Relaxed structures: Bi3Hf on amorphous Al2O3

The learned potential PET-MAD made the oxide and the electrode by melting and quenching. DFT then relaxed the atoms toward forces of 0.1 eV/Å.

A periodic stack of oxide and electrode (Al58Bi29Hf9O87), relaxed in r2SCAN:
183
Lattice="10.5 0 0 0 10.5 0 0 0 28.1641" pbc="T T T"
O 8.759 2.696 0.13
O 0.671 6.985 0.295
O 6.284 6.976 0.327
O 8.696 8.603 0.312
Al 1.45 3.323 0.442
Al 8.318 10.427 0.45
O 4.222 0.001 0.49
O 8.904 6.091 0.505
Al 4.572 1.64 0.706
O 3.25 2.857 0.657
Al 4.986 6.041 1.043
O 1.666 9.735 1.039
O 0.038 4.261 1.104
Al 7.306 8.048 1.227
O 0.848 1.783 1.411
O 3.382 6.672 1.39
O 6.847 9.68 1.488
Al 10.333 5.938 1.662
Al 9.067 2.626 1.887
O 8.464 0.925 1.963
O 5.725 1.742 2.031
O 7.732 3.76 2.435
O 5.671 5.295 2.44
Al 6.81 0.41 2.741
O 7.263 7.319 2.841
Al 1.907 9.81 2.751
O 1.023 6.532 2.87
Al 7.568 5.475 3.024
Al 2.711 6.818 2.994
Al 0.87 1.591 3.189
Al 6.327 2.939 3.176
O 9.302 5.831 3.27
O 2.582 0.824 3.404
O 10.079 2.798 3.37
O 0.308 10.341 3.46
O 2.66 8.469 3.665
O 3.244 5.49 3.996
O 5.956 9.769 4.024
O 7.096 1.623 4.129
Al 5.066 5.264 4.124
O 4.992 3.465 4.198
Al 6.489 8.072 4.224
Al 0.032 6.469 4.364
O 6.925 5.063 4.651
O 5.162 6.994 4.704
O 1.274 2.257 5.041
Al 10.425 3.388 4.996
Al 0.005 9.804 5.11
Al 2.521 1.061 5.18
O 0.358 8.029 5.161
O 0.715 5.023 5.261
Al 2.364 8.521 5.5
Al 2.503 5.227 5.621
O 7.51 8.146 5.637
Al 5.239 10.368 5.583
O 4.172 1.306 5.743
O 9.125 0.113 5.847
Al 7.71 1.662 5.778
O 8.908 3.083 5.842
O 1.654 10.129 5.81
Al 4.8 2.992 5.902
O 4.114 9.074 6.045
Al 7.621 4.35 6.141
O 2.788 6.918 6.205
O 3.619 4.163 6.367
Al 4.549 7.367 6.372
O 6.691 0.285 6.513
O 6.49 2.986 6.461
Al 7.954 9.552 6.651
O 8.235 5.616 7.078
Al 7.414 7.108 7.258
O 5.71 6.942 7.499
O 8.166 8.535 8.006
Bi 1.157 6.425 10.124
Bi 3.409 2.125 10.402
Bi 8.529 7.834 10.395
Bi 6.878 1.017 10.616
Bi 7.848 4.655 10.593
Bi 4.983 8.63 10.597
Bi 2.013 9.641 10.559
Bi 3.972 5.555 11.028
Bi 0.528 3.471 11.126
Hf 7.272 9.173 12.679
Hf 0.219 8.621 12.76
Hf 4.832 0.672 12.941
Bi 6.284 3.202 12.925
Bi 9.276 0.814 12.98
Hf 1.545 5.889 13.068
Bi 8.786 6.259 13.133
Hf 2.979 3.2 13.235
Hf 3.316 8.41 13.175
Bi 1.939 0.472 14.195
Bi 4.185 5.574 14.723
Bi 5.691 8.597 15.037
Hf 7.11 1.065 15.197
Bi 0.65 4.096 15.362
Bi 1.578 7.896 15.572
Bi 8.963 8.424 15.61
Bi 4.474 2.339 15.665
Bi 7.945 4.029 15.877
Bi 9.614 1.021 16.502
Hf 3.801 10.091 16.557
Hf 1.886 1.989 17.178
Bi 3.996 4.899 17.875
Bi 1.042 5.317 18.23
Bi 6.418 10.362 18.212
Bi 7.834 2.702 18.673
Bi 1.455 9.757 18.746
Bi 4.093 8.142 18.798
Bi 3.792 1.201 19.363
Bi 0.259 2.764 19.703
O 2.106 6.213 20.784
O 9.78 7.655 20.782
O 7.998 4.734 20.964
O 4.922 4.694 21.08
O 6.29 2.121 21.44
Al 6.557 5.502 21.43
O 6.777 7.196 21.363
Al 0.69 6.968 21.491
Al 3.489 5.644 21.643
O 7.324 9.511 21.599
Al 8.398 8.085 21.696
Al 9.355 4.277 21.906
Al 6.728 0.577 22.131
Al 5.77 8.483 22.211
Al 5.487 3.38 22.28
O 0.091 5.46 22.438
O 4.151 7.161 22.464
O 5.087 10.161 22.53
O 1.304 8.021 22.817
O 2.828 4.589 23.021
O 6.125 4.928 23.166
O 9.013 3.436 23.326
O 8.987 7.824 23.428
O 4.593 2.456 23.526
O 7.501 0.927 23.598
Al 2.814 7.48 23.725
Al 4.296 0.585 23.759
Al 1.194 5.049 23.762
O 6.345 7.956 23.815
O 2.62 1.117 24.139
Al 2.9 3.032 24.143
Al 5.698 6.336 24.189
Al 8.228 2.289 24.289
Al 0.091 7.859 24.311
O 1.224 3.484 24.558
O 1.422 6.554 24.672
O 3.172 9.031 24.67
Al 7.89 7.858 24.879
O 0.319 9.622 24.9
O 4.132 6.645 24.957
Al 1.942 10.28 25.095
O 5.163 0.667 25.31
O 9.556 1.657 25.338
Al 5.276 2.417 25.542
O 6.991 2.786 25.513
O 7.948 9.547 25.546
O 6.907 6.404 25.568
O 3.784 3.381 25.676
Al 9.469 10.441 25.793
Al 0.118 3.014 25.854
O 9.517 7.507 25.874
Al 4.151 8.099 25.911
Al 6.413 10.206 26.18
O 9.873 4.455 26.378
O 5.517 8.812 26.563
O 2.075 10.493 26.826
Al 6.462 5.817 27.126
O 1.045 2.332 27.184
Al 7.208 2.601 27.346
O 3.033 7.929 27.279
O 7.208 0.738 27.405
Al 3.777 3.86 27.387
O 9.844 0.086 27.545
O 5.327 2.541 27.455
O 7.296 4.406 27.565
O 4.798 5.283 27.621
Al 9.659 7.396 27.613
O 2.248 4.8 27.722
Al 9.073 4.436 27.887
Al 2.291 6.514 28.042
Al 2.978 9.56 28.027
Al 0.9 0.717 28.074

A periodic stack of oxide and electrode (Al58Bi29Hf9O87), relaxed in r2SCAN:
183
Lattice="10.5 0 0 0 10.5 0 0 0 28.3603" pbc="T T T"
O 9.859 1.238 0.034
O 2.267 1.973 0.328
O 7.082 2.759 0.311
O 6.747 7.824 0.586
Al 8.194 1.47 0.839
Al 2.076 8.184 0.79
O 2.103 10.004 0.768
O 4.016 8.245 1.038
Al 0.232 10.171 0.989
O 5.048 3.904 1.135
Al 6.865 4.433 1.208
O 0.214 3.392 1.279
Al 1.33 4.878 1.335
O 2.155 6.576 1.568
O 0.402 8.487 1.7
Al 2.329 1.002 1.757
O 10.279 5.607 2.036
Al 7.091 7.492 2.328
O 8.548 0.911 2.414
O 6.537 5.838 2.373
O 0.741 0.707 2.486
O 7.883 3.868 2.531
Al 9.619 4.029 2.509
Al 4.07 3.557 2.562
O 2.559 4.455 2.711
Al 4.381 8.452 2.735
O 3.601 1.792 2.815
Al 10.365 7.201 2.751
O 6.081 8.733 3.134
Al 2.563 6.159 3.22
O 8.655 7.585 3.153
Al 9.863 1.225 3.49
O 4.013 7.001 3.701
O 3.526 9.697 3.663
O 9.964 2.978 3.901
Al 6.948 4.79 3.942
O 5.085 4.011 3.951
O 1.123 6.785 3.994
Al 4.104 0.811 4.189
O 8.845 5.357 4.605
O 5.819 0.704 4.684
Al 6.304 9.474 4.799
O 6.636 6.398 4.917
Al 8.343 7.078 4.935
O 9.707 0.414 5.038
O 7.347 3.437 5.179
Al 9.12 3.766 5.28
Al 4.977 6.855 5.277
O 7.764 8.836 5.435
O 2.631 3.252 5.508
Al 4.218 4.054 5.535
Al 3.25 9.228 5.514
O 9.867 7.694 5.73
O 4.948 8.617 5.655
O 3.279 0.499 5.775
Al 6.489 2.035 5.848
Al 0.965 6.897 5.797
Al 9.388 9.381 5.965
O 4.188 5.632 6.128
O 2.106 8.171 6.106
O 4.897 2.623 6.437
O 0.909 5.305 6.443
O 10.037 2.918 6.553
Al 9.376 1.253 6.73
Al 3.2 1.996 6.722
Al 1.236 3.646 6.723
O 7.662 1.301 6.809
O 9.863 10.221 7.411
O 2.008 2.507 7.824
Bi 9.811 6.428 9.192
Bi 0.839 9.138 9.164
Bi 7.508 7.946 10.414
Bi 2.061 6.434 10.911
Bi 9.366 10.185 11.169
Bi 9.952 3.818 11.734
Bi 6.935 3.676 12.082
Hf 9.963 7.044 12.278
Bi 1.683 9.149 12.28
Bi 7.072 6.681 13.221
Bi 6.336 0.924 13.31
Bi 3.322 1.972 13.394
Bi 3.918 5.188 13.365
Bi 0.083 1.962 14.113
Bi 4.1 8.683 14.544
Hf 8.915 4.485 14.616
Bi 1.003 5.902 14.657
Hf 5.807 3.693 14.979
Bi 9.333 8.351 14.982
Hf 2.362 3.382 15.872
Hf 4.571 0.963 16.015
Bi 7.748 1.728 16.092
Hf 3.497 6.179 16.368
Bi 1.695 8.897 16.394
Bi 6.653 9.237 16.408
Bi 7.005 5.915 16.541
Hf 10.081 6.587 17.468
Bi 9.814 3.608 17.585
Bi 1.854 1.454 17.924
Bi 4.908 3.486 17.876
Bi 1.961 4.907 18.682
Bi 9.7 9.435 18.752
Bi 4.882 10.482 18.814
Bi 4.381 7.2 19.127
Hf 2.132 9.227 19.379
Hf 7.155 8.406 19.464
Bi 8.044 5.569 19.79
Bi 0.19 7.034 20.518
Al 3.333 0.92 21.232
O 4.606 2.214 21.292
O 2.04 10.138 21.288
O 7.468 9.008 21.382
O 7.514 1.376 21.467
O 9.996 3.795 21.715
O 9.932 1.095 21.828
O 4.632 4.83 21.821
O 2.224 2.282 21.871
Al 8.536 10.356 21.945
Al 8.87 2.514 21.965
Al 5.861 1.319 22.104
Al 3.667 3.457 22.175
O 4.66 10.427 22.178
Al 7.43 7.388 22.289
Al 0.674 10.491 22.324
Al 1.011 3.474 22.458
O 5.568 7.527 22.537
O 9.974 9.233 22.63
O 2.217 4.711 22.802
O 7.217 5.602 22.914
Al 5.449 5.801 22.887
Al 4.693 8.945 23.091
O 8.132 0.001 23.696
O 6.076 1.846 23.744
O 8.367 2.921 23.67
O 7.99 7.832 23.927
O 1.124 0.308 24.049
O 3.895 3.247 24.044
Al 8.164 4.648 24.04
O 0.655 3.074 24.211
O 3.223 8.883 24.156
Al 3.175 4.831 24.267
Al 9.215 9.1 24.266
O 4.711 5.742 24.548
Al 7.688 1.465 24.606
O 5.601 9.282 24.591
O 9.585 5.27 24.895
Al 1.724 9.386 24.919
Al 0.435 1.581 25.083
Al 5.04 2.336 25.104
Al 6.936 8.384 25.24
O 0.233 8.497 25.201
Al 0.496 4.38 25.379
O 7.265 4.734 25.605
O 2.053 5.263 25.575
Al 4.159 9.739 25.586
O 4.007 1.024 25.683
O 9.319 1.147 25.654
O 8.278 9.231 25.997
O 6.577 1.46 26.058
Al 5.601 5.406 26.097
O 6.497 7.111 26.434
O 2.52 9.815 26.439
O 1.392 1.874 26.502
O 5.027 3.685 26.523
Al 8.764 4.965 26.642
O 10.14 3.843 26.889
Al 0.06 7.943 26.887
Al 9 0.05 27.057
O 9.306 6.728 27.136
O 5.173 9.329 27.068
Al 2.87 1.034 27.18
Al 2.572 5.869 27.209
Al 6.029 0.376 27.342
O 4.315 6.329 27.288
O 1.639 7.393 27.527
Al 7.7 6.991 27.754
O 10.167 9.394 27.785
Al 0.68 2.724 28.024
Al 5.1 7.824 28.018
O 4.691 1.267 28.116
Al 5.373 2.881 28.073
O 1.922 4.548 28.104
O 7.589 5.266 28.143
O 7.556 0.151 28.172

A periodic stack of oxide and electrode (Al58Bi29Hf9O87), relaxed in r2SCAN:
183
Lattice="10.5 0 0 0 10.5 0 0 0 28.8218" pbc="T T T"
O 8.56 8.963 0.112
O 0.361 0.481 0.263
O 5.977 8.012 0.44
O 6.197 0.643 0.471
O 8.401 2.338 0.524
Al 6.853 9.478 0.724
Al 6.74 6.489 0.755
Al 9.64 7.741 0.874
Al 9.889 1.607 1.073
Al 2.441 1.988 1.501
Al 3.719 6.498 1.454
Al 2.16 9.227 1.594
O 5.378 5.682 1.669
O 8.266 6.915 1.743
Al 7.268 1.462 1.857
O 0.652 8.127 1.858
O 0.727 2.363 2.065
O 3.316 3.281 2.162
O 2.537 0.353 2.312
O 3.454 8.149 2.329
O 7.064 10.084 2.416
O 6.383 2.795 2.511
O 2.429 5.755 2.461
O 9.017 1.205 2.613
Al 5.784 4.353 2.912
Al 1.196 6.854 3.098
Al 8.41 6.468 3.426
Al 2.821 4.214 3.516
O 10.158 6.013 3.505
Al 10.342 1.817 3.562
O 7.231 5.141 3.825
Al 6.975 9.427 4.007
Al 2.56 0.768 4.062
O 4.457 4.766 4.072
O 8.212 8.071 4.217
Al 3.738 8.272 4.169
O 1.858 7.862 4.4
O 5.597 8.365 4.366
O 0.808 0.579 4.468
O 2.888 2.429 4.579
O 9.921 3.164 4.572
O 1.659 4.916 4.77
O 3.537 9.997 4.767
Al 10.37 4.866 4.915
O 6.984 0.204 5.306
Al 7.391 4.829 5.627
O 3.963 7.082 5.64
O 5.569 2.989 5.747
Al 4.484 5.375 5.711
O 8.885 5.909 5.676
Al 8.744 7.729 5.88
Al 3.885 2.65 6.052
Al 5.636 7.702 6.085
Al 1.401 7.938 6.129
O 10.208 8.659 6.056
Al 0.373 10.354 6.089
Al 6.824 1.901 6.239
O 8.008 3.28 6.315
O 6.097 5.88 6.252
Al 9.719 2.769 6.38
Al 1.781 4.95 6.618
Al 3.58 10.146 6.59
O 9.938 1.121 6.722
O 0.244 4.128 6.73
O 3.425 4.31 6.683
O 7.312 8.303 6.727
O 1.894 9.558 6.732
O 3.616 1.28 7.019
O 5.019 9.192 7.003
Al 6.651 9.963 6.983
O 1.464 6.551 7.076
O 6.805 0.99 7.717
Bi 2.008 1.445 9.993
Bi 9.13 8.947 10.048
Bi 9.253 1.659 10.074
Bi 1.791 8.8 10.051
Bi 5.781 1.236 10.698
Bi 5.634 4.935 10.836
Bi 9.062 5.448 10.798
Bi 2 5.122 10.969
Bi 5.748 8.048 11.449
Hf 3.674 2.823 12.096
Hf 0.305 10.476 12.202
Hf 7.852 3.017 12.371
Hf 8.874 8.119 12.897
Bi 1.47 7.738 12.957
Bi 0.491 2.687 13.077
Bi 3.709 0.145 13.343
Bi 7.547 0.263 13.452
Hf 6.994 5.773 13.533
Hf 3.919 5.97 13.524
Hf 10.128 5.376 13.64
Bi 5.486 3.219 14.426
Hf 5.869 8.411 14.552
Bi 0.307 10.03 15.214
Bi 2.046 4.866 15.685
Bi 8.994 7.478 15.767
Hf 5.303 0.648 15.971
Bi 8.688 4.302 16.041
Bi 3.197 8.251 15.96
Bi 5.545 5.71 16.357
Bi 8.345 1.168 16.574
Bi 2.513 1.912 16.752
Bi 6.647 8.798 17.508
Bi 1.976 5.948 18.541
Bi 6.123 2.42 18.633
Bi 0.021 1.756 18.86
Bi 4.392 10.468 18.85
Bi 9.755 4.644 19.026
Bi 3.165 3.224 19.37
O 8.95 1.358 20.911
Al 8.479 10.416 21.809
Al 7.981 2.494 21.852
O 10.124 9.668 21.892
O 2.486 10.111 21.993
O 6.769 3.761 22.056
O 6.678 6.351 22.149
O 3.046 6.964 22.161
O 4.612 1.743 22.295
O 5.104 9.151 22.333
O 1.187 2.059 22.359
O 9.482 6.436 22.419
Al 0.957 0.195 22.496
O 7.188 0.94 22.538
O 9.153 3.688 22.522
Al 3.285 8.658 22.534
O 7.915 8.843 22.5
O 3.497 3.975 22.597
Al 8.004 5.3 22.594
Al 2.936 2.203 22.711
Al 5.221 3.401 22.74
Al 6.375 7.92 22.711
Al 9.602 8.147 22.704
Al 5.533 0.331 22.865
Al 2.754 5.556 23.127
Al 0.259 3.408 23.177
O 1.032 5.027 23.461
O 0.668 0.014 24.21
Al 10.154 6.096 24.244
O 0.061 7.87 24.215
O 2.96 8.54 24.292
O 2.888 1.775 24.438
O 8.278 5.662 24.401
O 5.346 3.251 24.495
O 5.972 7.695 24.464
O 5.29 0.33 24.584
O 3.696 5.806 24.689
O 0.227 2.815 24.823
Al 4.215 7.519 25.052
Al 1.252 8.946 25.232
Al 1.357 1.287 25.288
Al 4.457 1.844 25.353
Al 7.074 6.556 25.388
Al 4.723 4.564 25.568
O 0.001 5.595 26.016
Al 5.582 9.96 26.141
O 5.878 5.638 26.188
O 1.998 10.338 26.244
O 3.785 3.325 26.386
Al 0.18 3.69 26.417
O 1.926 7.585 26.509
O 4.515 8.513 26.542
O 8.246 7.19 26.585
O 7.197 9.743 26.637
O 10.284 9.301 26.767
O 4.816 0.896 26.854
O 1.139 2.142 26.915
Al 8.607 8.898 27.096
O 9.092 3.925 27.2
Al 9.042 5.767 27.37
Al 1.28 6.217 27.444
Al 2.541 3.035 27.542
O 1.529 4.471 27.599
Al 3.182 8.173 27.65
Al 1.02 10.218 27.697
O 6.07 3.122 28.039
Al 7.688 3.573 28.282
Al 5.139 1.728 28.359
O 10.278 6.618 28.439
O 7.67 5.367 28.577
O 3.048 6.706 28.645
O 2.349 9.344 28.678
O 3.3 1.999 28.758

A periodic stack of oxide and electrode (Al58Bi29Hf9O87), relaxed in r2SCAN:
183
Lattice="10.5 0 0 0 10.5 0 0 0 27.6637" pbc="T T T"
O 8.373 0.382 0.077
O 8.208 2.948 0.336
Al 5.025 5.175 0.36
Al 7.779 7.07 0.504
O 5.45 3.397 0.553
O 6.006 6.574 0.618
O 3.3 5.345 0.849
O 4.708 0.747 0.961
O 3.859 8.548 0.984
Al 2.21 7.645 1.116
Al 3.044 10.216 1.136
Al 0.899 2.148 1.231
O 0.774 6.416 1.184
Al 7.003 3.205 1.525
O 7.128 8.559 1.517
Al 8.631 0.78 1.73
O 1.73 3.552 1.759
Al 5.423 8.069 1.794
O 1.561 9.211 1.831
O 2.292 1.18 1.859
O 8.527 6.693 2.175
O 10.008 1.825 2.281
O 7.101 1.528 2.361
Al 2.253 5.157 2.381
O 9.293 9.807 2.425
Al 5.499 0.78 2.542
O 6.75 4.481 2.622
Al 10.204 6.33 2.631
O 2.661 6.902 2.754
Al 8.343 8.382 2.834
Al 2.883 2.545 2.979
O 5.368 9.601 3.006
Al 0.421 9.345 3.223
O 5.282 7.022 3.31
O 3.443 4.227 3.419
O 0.694 5.185 3.54
O 4.463 1.773 3.574
Al 6.529 5.777 3.724
O 10.065 7.809 3.683
Al 10.479 1.8 3.974
O 1.658 2.249 4.245
Al 3.483 7.358 4.243
O 0.097 0.097 4.463
O 7.614 8.414 4.494
Al 6.001 9.191 4.621
O 2.052 8.615 4.789
O 8.007 5.769 4.865
O 9.159 2.42 4.955
Al 3.999 4.598 5.059
O 6.253 0.386 5.199
O 5.644 5.158 5.215
Al 1.09 5.189 5.274
O 2.829 5.937 5.32
O 4.521 8.505 5.349
Al 4.873 1.753 5.369
Al 8.915 7.306 5.488
Al 7.639 1.5 5.596
O 6.457 2.783 5.709
O 3.717 3.108 5.926
Al 7.194 4.452 5.886
O 0.105 6.483 5.89
O 3.427 0.706 5.971
Al 2.128 2.205 5.998
Al 3.19 9.489 5.973
Al 10.106 0.039 6.215
O 0.914 3.727 6.244
Al 1.01 7.956 6.16
O 9.999 8.818 6.319
O 0.724 1.325 6.729
O 8.7 0.891 6.817
Al 9.91 2.723 6.753
O 8.501 3.948 7.058
O 2.261 8.634 7.266
Bi 7.867 7.417 8.194
Hf 8.293 4.515 9.005
Hf 2.792 7.906 9.088
Bi 5.369 9.458 9.237
Bi 0.16 6.486 9.323
Bi 5.319 5.96 9.395
Bi 6.171 2.34 9.559
Bi 10.019 2.213 9.825
Bi 3.002 2.677 10.196
Bi 2.557 9.969 11.055
Bi 2.687 5.808 11.297
Hf 0.036 4.536 11.622
Bi 7.567 9.636 11.635
Hf 5.046 1.02 12.144
Hf 8.13 2.064 12.134
Hf 5.173 4.189 12.13
Bi 7.839 5.279 12.078
Hf 4.993 8.136 12.125
Bi 10.001 9.975 13.665
Bi 10.446 2.969 14.111
Bi 0.397 6.539 14.139
Bi 3.242 2.779 14.198
Bi 3.364 9.78 14.323
Bi 3.745 6.335 14.359
Bi 6.476 2.626 14.5
Hf 6.512 9.931 14.521
Bi 7.711 7.127 14.697
Hf 8.833 1.149 15.877
Bi 0.504 9.663 16.955
Bi 10.467 6.419 17.206
Bi 3.917 2.506 17.286
Bi 4.165 9.831 17.27
Bi 4.347 6.669 17.363
Bi 7.475 9.405 17.372
Bi 7.332 5.83 17.457
Bi 0.295 2.469 17.613
Bi 7.193 2.727 17.77
Bi 2.268 4.86 18.392
O 9.679 6.241 19.95
O 0.276 0.796 20.465
O 3.157 0.535 20.825
Al 10.403 7.51 20.896
O 1.444 8.479 20.922
Al 9.224 4.971 21.034
Al 1.558 10.299 20.984
O 8.025 1.952 21.121
Al 9.723 1.838 21.306
O 10.356 3.589 21.266
O 7.518 4.661 21.306
O 5.141 3.109 21.442
Al 3.747 1.967 21.558
Al 6.889 3.059 21.741
O 1.013 6.175 21.842
O 6.479 7.503 21.824
O 9.28 8.466 21.76
O 2.773 3.449 21.912
Al 1.285 4.348 22.021
Al 2.332 7.416 22.21
O 3.621 6.077 22.272
Al 4.306 4.426 22.448
O 3.79 8.516 22.389
Al 7.742 8.649 22.517
Al 7.403 6.083 22.595
O 9.173 5.754 22.703
Al 4.981 7.205 22.788
O 1.679 10.45 22.813
O 4.234 1.148 23.139
O 9.697 1.316 23.093
O 5.854 5.337 23.088
Al 3.412 10.081 23.064
O 7.206 10.155 23.088
O 6.816 2.419 23.516
Al 7.993 1.051 23.646
O 0.922 4.575 23.735
Al 0.143 6.239 23.659
Al 0.595 0.696 23.946
O 7.703 7.496 23.914
O 1.419 7.586 23.88
Al 5.184 2.174 24.22
O 4.439 3.762 24.164
O 5.095 7.098 24.635
O 3.349 9.483 24.774
O 1.258 2.1 24.873
Al 5.305 5.273 24.886
Al 0.527 3.706 25.182
O 9.99 6.149 25.31
Al 1.776 8.639 25.311
O 8.273 0.807 25.415
Al 6.712 7.577 25.358
O 0.824 10.176 25.392
O 9.315 3.482 25.651
O 6.945 5.575 25.652
O 5.018 1.384 25.835
Al 8.624 5.139 25.961
O 5.995 9.374 25.989
Al 4.427 10.138 25.985
Al 1.661 1.128 26.34
O 4.353 4.983 26.377
O 1.204 4.709 26.537
Al 7.662 9.902 26.481
O 7.941 8.12 26.644
Al 8.937 1.949 26.755
O 1.575 7.657 26.838
O 2.901 2.603 27.042
Al 0.301 6.281 27.005
O 2.912 10.497 27.017
Al 2.807 4.375 27.074
O 0.271 1.702 27.322
Al 4.542 2.066 27.436
O 9.032 5.88 27.516

A periodic stack of oxide and electrode (Al58Bi29Hf9O87), relaxed in r2SCAN:
183
Lattice="10.5 0 0 0 10.5 0 0 0 27.3204" pbc="T T T"
O 8.038 8.348 0.107
Al 10.368 3.286 0.373
O 2.418 5.878 0.466
O 7.424 5.612 0.686
Al 0.77 6.31 0.661
O 1.647 3.167 0.975
O 4.763 1.669 1.116
O 9.561 1.843 1.143
O 4.597 4.541 1.162
O 6.999 3.118 1.3
O 10.328 4.898 1.279
O 2.944 9.558 1.348
O 7.169 0.164 1.399
Al 5.386 10.362 1.447
Al 10.446 0.314 1.534
Al 7.901 1.697 1.746
Al 7.738 8.967 1.776
Al 3.305 5.516 1.916
O 0.768 7.655 1.878
O 5.958 8.592 1.938
Al 5.342 3.111 1.971
O 1.353 1.007 2.247
O 9.449 9.567 2.332
Al 2.297 8.331 2.437
Al 7.45 5.865 2.451
O 3.562 7.147 2.63
Al 1.819 2.855 2.733
O 8.257 7.434 2.66
Al 2.912 0.341 2.861
Al 10.038 4.682 3.029
O 4.689 0.027 3.114
Al 9.916 7.871 3.15
O 8.32 4.547 3.236
Al 5.19 7.618 3.216
O 2.566 4.611 3.25
O 5.941 6.023 3.327
O 7.926 1.818 3.452
O 3.097 1.989 3.582
O 0.292 3.214 3.602
O 5.784 3.397 3.647
O 10.343 6.182 3.75
O 2.073 9.482 3.781
Al 7.563 3.379 4.374
O 5.223 8.514 4.722
Al 5.321 4.767 4.765
Al 5.362 10.285 4.765
O 10.158 0.557 4.872
Al 8.402 0.918 4.899
O 10.376 8.307 4.85
Al 2.767 5.105 5.091
Al 0.85 9.737 5.147
Al 0.071 2.31 5.17
O 4.213 6.16 5.228
O 6.97 0.106 5.271
Al 3.243 2.182 5.352
O 8.834 2.607 5.537
O 3.921 3.784 5.521
Al 10.486 6.588 5.484
O 6.856 4.504 5.616
O 4.09 0.634 5.754
O 1.61 2.401 5.883
O 1.449 5.796 5.884
Al 4.932 7.511 6.195
O 9.129 6.14 6.412
O 1.637 9.946 6.627
Al 7.511 5.708 6.764
O 6.329 6.898 6.934
Al 3.28 10.093 7.041
O 4.077 8.59 7.221
Bi 10.01 4.186 8.253
Bi 7.505 1.575 9.144
Bi 4.386 1.19 9.241
Bi 7.312 4.569 9.486
Bi 1.218 6.505 9.455
Bi 0.486 1.651 9.831
Bi 4.866 8.745 9.901
Bi 2.343 4.018 10.798
Bi 2.011 9.2 10.884
Hf 9.796 4.473 11.427
Bi 8.792 1.598 11.894
Bi 4.279 6.144 12.283
Bi 3.946 1.054 12.445
Bi 8.502 6.931 12.462
Hf 1.263 6.652 12.572
Bi 6.269 9.452 12.656
Bi 10.358 9.242 13.55
Hf 3.43 8.686 13.605
Bi 1.012 3.836 14.001
Bi 7.729 4.183 14.043
Bi 4.521 3.761 14.365
Hf 6.013 6.768 14.707
Hf 9.853 6.102 15.198
Bi 2.522 0.646 15.295
Hf 2.998 6.15 15.252
Bi 7.149 1.269 15.575
Hf 1.253 8.471 15.985
Bi 8.39 8.545 16.198
Bi 4.62 8.715 16.562
Bi 9.485 2.955 16.67
Bi 4.756 2.091 17.207
Bi 1.241 5.524 17.672
Bi 4.88 5.543 17.663
Bi 8.342 5.525 17.948
Bi 9.531 0.217 18.204
Bi 1.957 10.412 18.471
Hf 10.219 7.967 18.667
Hf 2.849 7.755 18.824
O 2.956 3.682 20.234
O 4.187 8.417 20.273
Al 9.024 4.25 20.736
O 7.209 9.995 20.718
O 9.818 8.067 20.751
Al 2.932 5.246 20.93
O 6.739 7.536 20.943
Al 5.717 9.025 20.854
O 8.587 2.429 20.992
O 7.391 4.759 20.985
O 2.126 6.931 21.021
Al 1.975 2.565 21.075
O 0.363 3.434 21.14
Al 8.2 8.547 21.268
O 0.974 1.051 21.418
Al 7.513 1.105 21.53
Al 6.265 5.896 21.496
O 4.457 5.856 21.7
O 10 5.576 21.798
Al 0.431 7.082 21.764
Al 10.007 1.897 21.947
Al 3.553 8.052 21.942
O 6.016 1.499 22.252
O 3.04 1.813 22.448
O 2.363 9.262 22.444
O 5.024 9.268 22.446
O 8.985 0.46 22.471
Al 1.949 0.417 22.725
O 2.238 4.792 22.651
Al 0.477 4.452 22.831
O 8.121 8.443 23.026
Al 4.655 2.085 23.136
O 6.532 5.903 23.312
O 10.463 2.819 23.442
O 4.909 3.811 23.515
Al 3.746 5.341 23.465
O 0.602 7.453 23.531
O 3.392 7.288 23.573
Al 7.085 7.413 24.032
Al 5.558 9.979 24
Al 8.829 9.965 23.967
Al 1.937 8.566 24.078
O 7.891 3.177 24.225
Al 6.505 4.314 24.183
O 1.227 10.393 24.279
O 7.177 0.029 24.389
O 10.271 5.095 24.456
O 4.687 0.956 24.576
O 5.703 8.303 24.711
Al 9.689 3.44 24.933
Al 9.911 6.829 24.883
O 9.582 8.783 25.04
O 9.344 0.979 25.148
Al 7.675 1.579 25.069
O 3.769 5.603 25.209
O 8.044 6.706 25.326
Al 4.247 7.368 25.359
O 2.887 8.582 25.684
Al 0.545 0.718 25.754
O 6.206 4.571 25.915
O 0.661 2.641 26.059
O 3.904 3.086 26.322
O 6.663 2.059 26.356
O 2.288 0.81 26.525
Al 4.977 1.548 26.494
O 8.997 3.699 26.579
Al 4.552 4.907 26.649
O -0.001 7.086 26.602
Al 2.334 2.547 26.819
O 5.25 6.806 26.774
Al 9.64 8.672 26.765
Al 7.044 6.918 26.877
Al 3.152 9.832 26.94
O 4.86 10.252 26.969
Al 7.341 3.942 27.119
O 0.074 10.112 27.195
